Relaxed crystal structures

BaNbO3 (Pm-3m), relaxed in PBE0:
{"group": "Pm-3m", "cell": {"a": 4.08}, "sites": [["Ba", "1a", 0, 0, 0], ["Nb", "1b", 0.5, 0.5, 0.5], ["O", "3c", 0, 0.5, 0.5]]}

Ba2SrO2 (P-3m1), relaxed in r2SCAN:
{"group": "P-3m1", "cell": {"a": 3.829, "c": 10.227}, "sites": [["Sr", "1a", 0, 0, 0], ["O", "2d", "1/3", "2/3", 0.1411], ["Ba", "2d", "2/3", "1/3", 0.292]]}

Ba2SrO2 (Cmcm), relaxed in r2SCAN:
{"group": "Cmcm", "cell": {"a": 20.027, "b": 6.889, "c": 6.35}, "sites": [["O", "8e", 0.0798, 0, 0], ["Sr", "4c", 0, 0.1468, 0.25], ["Ba", "8g", 0.1382, 0.8006, 0.25]]}

Ba3Nb2O7 (I4/mmm), relaxed in PBEsol:
{"group": "I4/mmm", "cell": {"a": 4.066, "c": 21.454}, "sites": [["Ba", "2b", 0, 0, 0.5], ["Ba", "4e", 0, 0, 0.3144], ["Nb", "4e", 0, 0, 0.0952], ["O", "2a", 0, 0, 0], ["O", "8g", 0, 0.5, 0.0952], ["O", "4e", 0, 0, 0.1915]]}

Ba2RhO4 (I4/mmm), relaxed in PBEsol:
{"group": "I4/mmm", "cell": {"a": 3.975, "c": 13.121}, "sites": [["Ba", "4e", 0, 0, 0.356], ["Rh", "2a", 0, 0, 0], ["O", "4c", 0, 0.5, 0], ["O", "4e", 0, 0, 0.1547]]}
